Relaxed structures from a DFT study of CH3CCHCCH2 adsorbed on Al-terminated RuAl(100)

They can include metastable forms and reference structures, such as a clean host or a free molecule. Learned potentials proposed many of the starting structures, and made any amorphous part.

A slab (Al48C5H6Ru36), relaxed in rev-vdW-DF2 with the first 48 atoms held:
95
Lattice="10.7907 0 0 -4.1503 9.9606 0 0 0 25" pbc="T T F"
Al 0 0 6
Al 4.15 0.83 6
Al 8.3 1.66 6
Al 1.66 2.49 6
Al 5.81 3.32 6
Al -0.83 4.15 6
Al 3.32 4.98 6
Al 7.471 5.81 6
Al 0.83 6.64 6
Al 4.98 7.471 6
Al -1.66 8.3 6
Al 2.49 9.131 6
Ru 2.075 0.415 7.496
Ru 6.225 1.245 7.496
Ru -0.415 2.075 7.496
Ru 3.735 2.905 7.496
Ru 7.886 3.735 7.496
Ru 1.245 4.565 7.496
Ru 5.395 5.395 7.496
Ru -1.245 6.225 7.496
Ru 2.905 7.056 7.496
Ru 7.055 7.886 7.496
Ru 0.415 8.716 7.496
Ru 4.565 9.546 7.496
Al 0 0 8.993
Al 4.15 0.83 8.993
Al 8.3 1.66 8.993
Al 1.66 2.49 8.993
Al 5.81 3.32 8.993
Al -0.83 4.15 8.993
Al 3.32 4.98 8.993
Al 7.471 5.81 8.993
Al 0.83 6.64 8.993
Al 4.98 7.471 8.993
Al -1.66 8.3 8.993
Al 2.49 9.131 8.993
Ru 2.075 0.415 10.489
Ru 6.225 1.245 10.489
Ru -0.415 2.075 10.489
Ru 3.735 2.905 10.489
Ru 7.886 3.735 10.489
Ru 1.245 4.565 10.489
Ru 5.395 5.395 10.489
Ru -1.245 6.225 10.489
Ru 2.905 7.056 10.489
Ru 7.055 7.886 10.489
Ru 0.415 8.716 10.489
Ru 4.565 9.546 10.489
Al 0.005 0.008 11.981
Al 4.132 0.826 11.973
Al 8.302 1.674 11.969
Al 1.656 2.482 11.977
Al 5.809 3.337 11.975
Al -0.827 4.137 11.976
Al 3.33 4.991 11.982
Al 7.473 5.795 11.983
Al 0.84 6.641 11.981
Al 4.962 7.466 11.985
Al -1.652 8.305 11.97
Al 2.487 9.121 11.97
Ru 6.209 1.25 13.507
Ru 3.73 2.904 13.524
Ru 7.882 3.755 13.536
Ru 1.256 4.564 13.526
Ru -1.258 6.213 13.523
Ru 7.045 7.871 13.454
Ru 0.418 8.717 13.525
Ru 4.575 9.546 13.488
Ru 2.045 0.401 13.572
Ru -0.41 2.046 13.55
Ru 5.416 5.44 13.552
Ru 2.932 7.064 13.576
Al 4.138 0.823 14.795
Al 8.284 1.661 14.756
Al 1.654 2.49 14.813
Al 5.809 3.348 14.78
Al -0.83 4.135 14.784
Al 3.351 4.985 14.804
Al 0.819 6.64 14.787
Al -1.69 8.27 14.772
Al 2.516 9.148 14.786
Al 7.464 5.827 15.014
Al 5.034 7.525 15.006
Al 6.608 9.891 14.955
C 5.936 8.141 16.758
H 9.194 0.15 16.896
C 7.473 6.152 16.995
C 5.912 9.484 17.131
C 6.843 7.259 17.483
H -1.433 5.289 17.619
H 7.957 4.263 17.91
C 8.295 5.315 17.931
H 6.542 9.854 17.952
H 7.02 7.547 18.537
H 8.261 5.669 18.977

A slab (Al48C5H6Ru36), relaxed in rev-vdW-DF2 with the first 48 atoms held:
95
Lattice="10.7907 0 0 -4.1503 9.9606 0 0 0 25" pbc="T T F"
Al 0 0 6
Al 4.15 0.83 6
Al 8.3 1.66 6
Al 1.66 2.49 6
Al 5.81 3.32 6
Al -0.83 4.15 6
Al 3.32 4.98 6
Al 7.471 5.81 6
Al 0.83 6.64 6
Al 4.98 7.471 6
Al -1.66 8.3 6
Al 2.49 9.131 6
Ru 2.075 0.415 7.496
Ru 6.225 1.245 7.496
Ru -0.415 2.075 7.496
Ru 3.735 2.905 7.496
Ru 7.886 3.735 7.496
Ru 1.245 4.565 7.496
Ru 5.395 5.395 7.496
Ru -1.245 6.225 7.496
Ru 2.905 7.056 7.496
Ru 7.055 7.886 7.496
Ru 0.415 8.716 7.496
Ru 4.565 9.546 7.496
Al 0 0 8.993
Al 4.15 0.83 8.993
Al 8.3 1.66 8.993
Al 1.66 2.49 8.993
Al 5.81 3.32 8.993
Al -0.83 4.15 8.993
Al 3.32 4.98 8.993
Al 7.471 5.81 8.993
Al 0.83 6.64 8.993
Al 4.98 7.471 8.993
Al -1.66 8.3 8.993
Al 2.49 9.131 8.993
Ru 2.075 0.415 10.489
Ru 6.225 1.245 10.489
Ru -0.415 2.075 10.489
Ru 3.735 2.905 10.489
Ru 7.886 3.735 10.489
Ru 1.245 4.565 10.489
Ru 5.395 5.395 10.489
Ru -1.245 6.225 10.489
Ru 2.905 7.056 10.489
Ru 7.055 7.886 10.489
Ru 0.415 8.716 10.489
Ru 4.565 9.546 10.489
Al 10.789 0 11.976
Al 4.148 0.826 11.971
Al 8.302 1.669 11.974
Al 1.659 2.48 11.975
Al 5.813 3.324 11.97
Al -0.829 4.151 11.975
Al 3.328 4.985 11.974
Al 7.468 5.807 11.987
Al 0.83 6.639 11.976
Al 4.98 7.472 11.975
Al -1.658 8.304 11.986
Al 2.482 9.126 11.975
Ru 2.08 0.387 13.537
Ru 6.224 1.246 13.519
Ru -0.414 2.075 13.534
Ru 3.737 2.904 13.519
Ru 7.882 3.761 13.535
Ru 1.255 4.559 13.534
Ru 5.421 5.402 13.536
Ru -1.268 6.241 13.509
Ru 2.905 7.056 13.534
Ru 7.079 7.87 13.509
Ru 0.387 8.709 13.538
Ru 4.556 9.552 13.534
Al 4.147 0.825 14.795
Al 8.295 1.687 14.793
Al 1.666 2.464 14.793
Al 5.814 3.326 14.792
Al -0.84 4.182 14.787
Al 3.347 4.986 14.793
Al 0.798 6.637 14.787
Al 5.014 7.473 14.787
Al 2.464 9.126 14.793
Al 6.65 9.93 14.787
Al 7.49 5.84 15.056
Al -1.681 8.27 15.057
C 7.586 5.98 17.049
C -1.804 8.089 17.053
H -0.637 9.852 17.465
H 7.283 3.924 17.679
H 5.812 4.897 17.68
C -2.535 6.987 17.678
C 6.897 4.939 17.894
C -1.204 8.997 17.86
H -2.529 6.994 18.787
H 7.017 5.119 18.977
H -1.246 8.933 18.956

A slab (Al48C5H6Ru36), relaxed in rev-vdW-DF2 with the first 48 atoms held:
95
Lattice="10.7907 0 0 -4.1503 9.9606 0 0 0 25" pbc="T T F"
Al 0 0 6
Al 4.15 0.83 6
Al 8.3 1.66 6
Al 1.66 2.49 6
Al 5.81 3.32 6
Al -0.83 4.15 6
Al 3.32 4.98 6
Al 7.471 5.81 6
Al 0.83 6.64 6
Al 4.98 7.471 6
Al -1.66 8.3 6
Al 2.49 9.131 6
Ru 2.075 0.415 7.496
Ru 6.225 1.245 7.496
Ru -0.415 2.075 7.496
Ru 3.735 2.905 7.496
Ru 7.886 3.735 7.496
Ru 1.245 4.565 7.496
Ru 5.395 5.395 7.496
Ru -1.245 6.225 7.496
Ru 2.905 7.056 7.496
Ru 7.055 7.886 7.496
Ru 0.415 8.716 7.496
Ru 4.565 9.546 7.496
Al 0 0 8.993
Al 4.15 0.83 8.993
Al 8.3 1.66 8.993
Al 1.66 2.49 8.993
Al 5.81 3.32 8.993
Al -0.83 4.15 8.993
Al 3.32 4.98 8.993
Al 7.471 5.81 8.993
Al 0.83 6.64 8.993
Al 4.98 7.471 8.993
Al -1.66 8.3 8.993
Al 2.49 9.131 8.993
Ru 2.075 0.415 10.489
Ru 6.225 1.245 10.489
Ru -0.415 2.075 10.489
Ru 3.735 2.905 10.489
Ru 7.886 3.735 10.489
Ru 1.245 4.565 10.489
Ru 5.395 5.395 10.489
Ru -1.245 6.225 10.489
Ru 2.905 7.056 10.489
Ru 7.055 7.886 10.489
Ru 0.415 8.716 10.489
Ru 4.565 9.546 10.489
Al -0.001 0.001 11.967
Al 4.156 0.836 11.974
Al 8.301 1.66 11.975
Al 1.663 2.497 11.974
Al 5.82 3.314 11.988
Al -0.831 4.15 11.98
Al 3.311 4.986 11.989
Al 7.467 5.803 11.974
Al 0.83 6.64 11.974
Al 4.975 7.465 11.973
Al -1.659 8.3 11.967
Al 2.49 9.132 11.98
Ru 2.075 0.415 13.521
Ru 6.226 1.266 13.544
Ru -0.407 2.074 13.527
Ru 3.755 2.934 13.51
Ru 7.866 3.727 13.544
Ru 1.262 4.573 13.542
Ru 5.377 5.366 13.509
Ru -1.253 6.227 13.526
Ru 2.905 7.038 13.541
Ru 7.055 7.886 13.521
Ru 0.411 8.722 13.526
Ru 4.57 9.539 13.527
Al 0 0 14.798
Al 4.15 0.867 14.784
Al 8.301 1.66 14.799
Al 1.696 2.505 14.784
Al -0.83 4.151 14.786
Al 7.437 5.796 14.784
Al 0.83 6.641 14.796
Al 4.98 7.431 14.783
Al -1.66 8.3 14.798
Al 2.49 9.13 14.786
Al 5.783 3.338 15.06
Al 3.346 4.965 15.058
C 3.495 4.878 17.05
C 5.595 3.463 17.056
H 7.344 2.277 17.476
C 4.499 4.205 17.679
H 1.444 5.201 17.688
H 2.429 6.665 17.673
C 6.494 2.854 17.866
C 2.463 5.581 17.895
H 4.51 4.206 18.788
H 6.427 2.898 18.963
H 2.647 5.468 18.978

A slab (Al48C5H6Ru36), relaxed in rev-vdW-DF2 with the first 48 atoms held:
95
Lattice="10.7907 0 0 -4.1503 9.9606 0 0 0 25" pbc="T T F"
Al 0 0 6
Al 4.15 0.83 6
Al 8.3 1.66 6
Al 1.66 2.49 6
Al 5.81 3.32 6
Al -0.83 4.15 6
Al 3.32 4.98 6
Al 7.471 5.81 6
Al 0.83 6.64 6
Al 4.98 7.471 6
Al -1.66 8.3 6
Al 2.49 9.131 6
Ru 2.075 0.415 7.496
Ru 6.225 1.245 7.496
Ru -0.415 2.075 7.496
Ru 3.735 2.905 7.496
Ru 7.886 3.735 7.496
Ru 1.245 4.565 7.496
Ru 5.395 5.395 7.496
Ru -1.245 6.225 7.496
Ru 2.905 7.056 7.496
Ru 7.055 7.886 7.496
Ru 0.415 8.716 7.496
Ru 4.565 9.546 7.496
Al 0 0 8.993
Al 4.15 0.83 8.993
Al 8.3 1.66 8.993
Al 1.66 2.49 8.993
Al 5.81 3.32 8.993
Al -0.83 4.15 8.993
Al 3.32 4.98 8.993
Al 7.471 5.81 8.993
Al 0.83 6.64 8.993
Al 4.98 7.471 8.993
Al -1.66 8.3 8.993
Al 2.49 9.131 8.993
Ru 2.075 0.415 10.489
Ru 6.225 1.245 10.489
Ru -0.415 2.075 10.489
Ru 3.735 2.905 10.489
Ru 7.886 3.735 10.489
Ru 1.245 4.565 10.489
Ru 5.395 5.395 10.489
Ru -1.245 6.225 10.489
Ru 2.905 7.056 10.489
Ru 7.055 7.886 10.489
Ru 0.415 8.716 10.489
Ru 4.565 9.546 10.489
Al 4.163 0.833 11.976
Al 8.295 1.652 11.981
Al 1.676 2.494 11.983
Al 5.798 3.313 11.969
Al -0.833 4.169 11.985
Al 3.303 4.975 11.975
Al 7.478 5.817 11.97
Al 0.824 6.627 11.982
Al 4.977 7.489 11.973
Al -1.657 8.291 11.981
Al 2.496 9.137 11.977
Al 6.64 9.951 11.97
Ru 2.082 0.432 13.523
Ru 6.254 1.251 13.55
Ru -0.406 2.09 13.453
Ru 3.715 2.901 13.536
Ru 7.888 3.726 13.488
Ru 5.384 5.408 13.507
Ru 2.904 7.061 13.524
Ru 7.055 7.882 13.525
Ru 0.42 8.706 13.526
Ru 1.212 4.529 13.552
Ru -1.243 6.197 13.576
Ru 4.567 9.578 13.571
Al 0.017 0.039 14.772
Al 4.164 0.836 14.784
Al 5.803 3.334 14.756
Al 3.294 4.971 14.78
Al 7.464 5.78 14.787
Al 0.838 6.61 14.804
Al 4.982 7.484 14.795
Al -1.664 8.311 14.787
Al 2.488 9.136 14.813
Al 8.352 1.716 14.954
Al 1.641 2.49 15.014
Al -0.86 4.079 15.006
C -1.084 3.007 16.757
H 7.545 3.075 16.893
C 1.343 2.352 16.994
C 8.458 2.516 17.131
C 0.078 2.507 17.483
H 2.876 0.95 17.606
C 2.43 1.91 17.931
H 3.262 2.637 17.926
H 8.357 1.793 17.954
H -0.121 2.232 18.537
H 2.085 1.786 18.973

A slab (Al48C5H6Ru36), relaxed in rev-vdW-DF2 with the first 48 atoms held:
95
Lattice="10.7907 0 0 -4.1503 9.9606 0 0 0 25" pbc="T T F"
Al 0 0 6
Al 4.15 0.83 6
Al 8.3 1.66 6
Al 1.66 2.49 6
Al 5.81 3.32 6
Al -0.83 4.15 6
Al 3.32 4.98 6
Al 7.471 5.81 6
Al 0.83 6.64 6
Al 4.98 7.471 6
Al -1.66 8.3 6
Al 2.49 9.131 6
Ru 2.075 0.415 7.496
Ru 6.225 1.245 7.496
Ru -0.415 2.075 7.496
Ru 3.735 2.905 7.496
Ru 7.886 3.735 7.496
Ru 1.245 4.565 7.496
Ru 5.395 5.395 7.496
Ru -1.245 6.225 7.496
Ru 2.905 7.056 7.496
Ru 7.055 7.886 7.496
Ru 0.415 8.716 7.496
Ru 4.565 9.546 7.496
Al 0 0 8.993
Al 4.15 0.83 8.993
Al 8.3 1.66 8.993
Al 1.66 2.49 8.993
Al 5.81 3.32 8.993
Al -0.83 4.15 8.993
Al 3.32 4.98 8.993
Al 7.471 5.81 8.993
Al 0.83 6.64 8.993
Al 4.98 7.471 8.993
Al -1.66 8.3 8.993
Al 2.49 9.131 8.993
Ru 2.075 0.415 10.489
Ru 6.225 1.245 10.489
Ru -0.415 2.075 10.489
Ru 3.735 2.905 10.489
Ru 7.886 3.735 10.489
Ru 1.245 4.565 10.489
Ru 5.395 5.395 10.489
Ru -1.245 6.225 10.489
Ru 2.905 7.056 10.489
Ru 7.055 7.886 10.489
Ru 0.415 8.716 10.489
Ru 4.565 9.546 10.489
Al 4.146 0.847 11.972
Al 8.303 1.639 11.985
Al 1.66 2.507 11.981
Al 5.814 3.297 11.971
Al -0.816 4.157 11.983
Al 3.309 4.962 11.97
Al 7.499 5.82 11.975
Al 0.815 6.625 11.979
Al 5.002 7.49 11.98
Al -1.687 8.293 11.977
Al 2.494 9.161 11.971
Al 6.621 9.949 11.987
Ru 2.909 7.077 13.407
Ru 2.055 0.423 13.521
Ru -0.415 2.074 13.529
Ru 7.901 3.724 13.523
Ru 5.405 5.394 13.453
Ru 0.409 8.712 13.471
Ru 6.228 1.222 13.554
Ru 3.734 2.928 13.553
Ru 1.268 4.604 13.586
Ru -1.209 6.235 13.561
Ru 7.021 7.871 13.578
Ru 4.534 9.496 13.599
Al 4.141 0.815 14.76
Al 8.301 1.635 14.807
Al 1.658 2.511 14.806
Al 5.815 3.333 14.773
Al -0.812 4.157 14.811
Al 3.364 5.078 14.843
Al 7.475 5.799 14.773
Al -1.655 8.307 14.782
Al 6.616 9.95 14.812
Al 2.446 9.066 14.931
Al 0.905 6.701 14.963
Al 4.908 7.391 15.006
C 1.914 7.399 16.616
C 4.32 6.524 16.771
H 0.856 9.246 17.021
H 6.002 5.174 17.122
C 1.791 8.685 17.134
C 3.01 6.596 17.174
C 5.28 5.797 17.684
H 2.493 9.068 17.885
H 2.705 6.073 18.101
H 5.883 6.531 18.246
H 4.775 5.145 18.419
